Relaxed point defects in HoPrAl4 (F-43m)

Each is one defect in a periodic cell, named by the atoms that it adds and removes. Nearby atoms may have rearranged, and its site needn't be the most stable one. Unless it was free, the lattice is the bulk crystal's, which may come from another functional.

One interstitial H atom (Al8HHo2Pr2), relaxed in r2SCAN with the lattice free:
13
Lattice="-3.9726 0.0173 3.9793 3.9879 -0.0011 3.9945 -0.0184 7.9672 0.0162" pbc="T T T"
Al -0.979 3.014 1.001
Pr -1.949 6.001 1.97
Al -0.926 1.027 2.964
Al -2.893 3.072 3.018
Al 1.036 6.98 2.958
Ho -3.902 0.05 3.924
Ho 0.054 4.047 3.942
Al 1.101 0.969 4.908
Al -2.934 5.034 4.974
Al -0.947 6.984 4.953
Pr -1.943 2.045 5.953
H 0.184 1.571 6.4
Al -0.941 5.015 6.964
